Relaxed surfaces of Li2CoSi3 (P63/mmc)

Miller indices refer to the conventional cell with roughly a = 4.9 Å, c = 7.3 Å. A slab's termination, or an adsorbate's site, needn't be the most stable one. Unless it was free, the lattice is the bulk crystal's, which may come from another functional.

A (10-10) slab (6 Co, 12 Li and 18 Si atoms), relaxed in r2SCAN:
36
Lattice="4.9279 0 0 0 7.4319 0 0 0 25.4452" pbc="T T F"
Si 2.464 1.858 7.035
Li 0 0.389 7.191
Li 0 3.327 7.191
Si 1.221 5.574 7.823
Si 3.707 5.574 7.823
Co 2.464 3.732 8.37
Co 2.464 7.416 8.37
Si 1.217 1.858 9.134
Si 3.711 1.858 9.134
Si 2.464 5.574 9.894
Li 0 4.154 9.963
Li 0 6.994 9.963
Li 2.464 0.453 11.306
Si 0 1.858 11.266
Li 2.464 3.263 11.306
Si 1.245 5.574 12.03
Si 3.683 5.574 12.03
Co 0 0 12.723
Co 0 3.716 12.723
Si 1.245 1.858 13.416
Si 3.683 1.858 13.416
Li 2.464 4.169 14.139
Li 2.464 6.979 14.139
Si 0 5.574 14.179
Li 0 0.438 15.483
Li 0 3.278 15.483
Si 2.464 1.858 15.551
Si 1.217 5.574 16.312
Si 3.711 5.574 16.312
Co 2.464 0.016 17.075
Co 2.464 3.7 17.075
Si 1.221 1.858 17.622
Si 3.707 1.858 17.622
Li 0 4.105 18.254
Li 0 7.043 18.254
Si 2.464 5.574 18.41

A (21-30) slab (14 Co, 28 Li and 42 Si atoms), relaxed in r2SCAN:
84
Lattice="7.4319 0 0 0 13.038 0 0 0 26.4311" pbc="T T F"
Si 1.858 9.819 7.126
Si 5.574 8.511 7.361
Li 0.399 12.112 8.005
Li 3.317 12.112 8.005
Si 5.574 10.746 8.264
Co 3.717 9.37 8.409
Co 7.431 9.37 8.409
Si 1.858 1.332 8.662
Si 1.858 8.028 8.734
Li 4.133 6.686 8.999
Li 7.015 6.686 8.999
Si 5.574 13.029 9.028
Si 1.858 10.297 9.51
Li 0.406 3.65 9.596
Li 3.31 3.65 9.596
Si 5.574 8.891 9.77
Si 5.574 2.311 9.878
Co 3.739 0.966 10.018
Co 7.408 0.966 10.018
Si 1.858 6.03 10.106
Si 1.858 12.619 10.33
Si 5.574 4.679 10.35
Li 4.158 11.181 10.642
Li 6.99 11.181 10.642
Si 1.858 1.915 11.047
Li 0.437 8.437 11.101
Li 3.279 8.437 11.101
Si 5.574 0.427 11.399
Si 5.574 6.991 11.379
Co 0.003 5.576 11.496
Co 3.713 5.576 11.496
Si 1.858 4.186 11.9
Si 1.858 10.756 11.863
Li 4.133 2.741 12.224
Li 7.015 2.741 12.224
Si 5.574 9.284 12.151
Si 1.858 6.591 12.5
Li 0.449 0.024 12.729
Li 3.267 0.024 12.729
Si 5.574 4.977 12.8
Si 5.574 11.659 12.996
Co 0 10.244 13.216
Co 3.716 10.244 13.216
Si 1.858 8.829 13.435
Si 1.858 2.474 13.631
Li 4.165 7.426 13.702
Li 6.983 7.426 13.702
Si 5.574 0.859 13.931
Li 0.417 4.709 14.207
Li 3.299 4.709 14.207
Si 1.858 11.204 14.28
Si 5.574 3.265 14.531
Si 5.574 9.733 14.568
Co 3.719 1.874 14.936
Co 7.428 1.874 14.936
Si 1.858 7.023 15.032
Si 1.858 0.459 15.052
Li 4.153 12.051 15.33
Li 6.995 12.051 15.33
Si 5.574 5.535 15.384
Li 0.442 9.308 15.789
Li 3.274 9.308 15.789
Si 1.858 2.771 16.081
Si 5.574 7.869 16.101
Si 5.574 1.42 16.325
Co 0.023 6.484 16.413
Co 3.693 6.484 16.413
Si 1.858 5.139 16.554
Si 1.858 11.597 16.661
Li 4.122 3.8 16.835
Li 7.026 3.8 16.835
Si 5.574 10.191 16.921
Li 0.417 0.764 17.432
Li 3.299 0.764 17.432
Si 1.858 7.46 17.403
Si 5.574 12.46 17.697
Si 5.574 6.118 17.769
Co 0.001 11.119 18.022
Co 3.715 11.119 18.022
Si 1.858 9.743 18.167
Li 4.115 8.377 18.426
Li 7.033 8.377 18.426
Si 1.858 11.977 19.07
Si 5.574 10.669 19.305

A (11-20) slab (10 Co, 20 Li and 30 Si atoms), relaxed in r2SCAN:
60
Lattice="7.4319 0 0 0 8.5354 0 0 0 26.3839" pbc="T T F"
Si 5.574 3.588 7.114
Si 1.858 4.947 7.114
Co 0 4.268 8.303
Co 3.716 4.268 8.303
Li 4.132 1.539 8.413
Li 7.016 1.539 8.413
Si 1.858 2.902 8.382
Si 5.574 5.633 8.382
Li 0.416 6.996 8.413
Li 3.3 6.996 8.413
Si 1.858 0.721 9.41
Si 5.574 7.814 9.41
Si 5.574 3.543 9.549
Si 1.858 4.993 9.549
Co 0 0 10.666
Co 3.716 0 10.666
Si 5.574 1.418 10.782
Li 0.437 2.873 10.795
Li 3.279 2.873 10.795
Li 4.153 5.662 10.795
Li 6.995 5.662 10.795
Si 1.858 7.117 10.782
Si 1.858 0.789 11.867
Si 5.574 7.746 11.867
Si 5.574 3.52 11.964
Si 1.858 5.015 11.964
Li 4.156 1.408 13.192
Li 6.992 1.408 13.192
Si 1.858 2.84 13.192
Co 0 4.268 13.192
Co 3.716 4.268 13.192
Si 5.574 5.695 13.192
Li 0.44 7.128 13.192
Li 3.276 7.128 13.192
Si 5.574 3.52 14.42
Si 1.858 5.015 14.42
Si 1.858 0.789 14.516
Si 5.574 7.746 14.516
Si 5.574 1.418 15.601
Li 0.437 2.873 15.589
Li 3.279 2.873 15.589
Li 4.153 5.662 15.589
Li 6.995 5.662 15.589
Si 1.858 7.117 15.601
Co 0 0 15.718
Co 3.716 0 15.718
Si 5.574 3.543 16.835
Si 1.858 4.993 16.835
Si 1.858 0.721 16.974
Si 5.574 7.814 16.974
Li 4.132 1.539 17.971
Li 7.016 1.539 17.971
Si 1.858 2.902 18.002
Si 5.574 5.633 18.002
Li 0.416 6.996 17.971
Li 3.3 6.996 17.971
Co 0 4.268 18.081
Co 3.716 4.268 18.081
Si 5.574 3.588 19.27
Si 1.858 4.947 19.27

A (20-21) slab (10 Co, 20 Li and 30 Si atoms), relaxed in r2SCAN with the first 24 atoms held:
60
Lattice="4.9279 0 0 2.464 15.4644 0 0 0 24.3681" pbc="T T F"
Co 2.464 5.966 10.328
Li 4.928 2.419 10.79
Li 4.928 13.919 11.132
Si 2.464 3.786 11.185
Si 3.698 11.52 11.182
Si 6.158 11.52 11.182
Co 2.464 9.537 11.354
Si 1.23 7.555 11.526
Si 3.698 7.555 11.526
Si 2.464 15.288 11.522
Li 4.928 5.155 11.576
Li 2.464 1.191 11.918
Co 2.464 13.109 12.379
Li 4.928 9.562 12.841
Si 1.234 3.199 13.233
Si 3.694 3.199 13.233
Li 2.464 5.598 13.183
Si 2.464 10.93 13.236
Co 4.928 1.216 13.405
Si 4.928 6.967 13.573
Li 4.928 12.298 13.627
Si 3.698 14.698 13.577
Si 6.158 14.698 13.577
Li 2.464 8.334 13.968
Si 3.695 12.578 7.102
Si 6.161 12.578 7.102
Li 2.464 14.928 7.163
Si 2.464 0.968 7.446
Si 3.705 8.797 7.444
Si 6.151 8.797 7.444
Co 4.928 10.703 7.418
Li 2.464 6.333 7.596
Li 4.928 2.381 7.962
Co 4.928 14.259 8.167
Li 2.464 10.718 8.777
Li 4.928 6.775 9.137
Co 2.464 2.44 9.219
Si 1.192 4.372 9.19
Si 3.736 4.372 9.19
Si 4.928 12.139 9.151
Si 2.464 8.145 9.444
Si 1.227 0.403 9.457
Si 3.701 0.403 9.457
Li 2.464 13.452 9.592
Li 4.928 9.493 9.927
Co 4.928 4.786 14.509
Li 2.464 1.251 14.726
Li 2.464 12.783 15.194
Si 4.928 2.621 15.276
Si 3.689 10.37 15.259
Si 6.167 10.37 15.259
Li 2.464 4.055 15.572
Si 1.238 6.41 15.581
Si 3.69 6.41 15.581
Co 4.928 8.348 15.562
Si 4.928 14.057 15.637
Li 4.928 0.096 15.892
Co 4.928 11.894 16.303
Li 2.464 8.464 16.839
Si 4.928 9.883 17.278
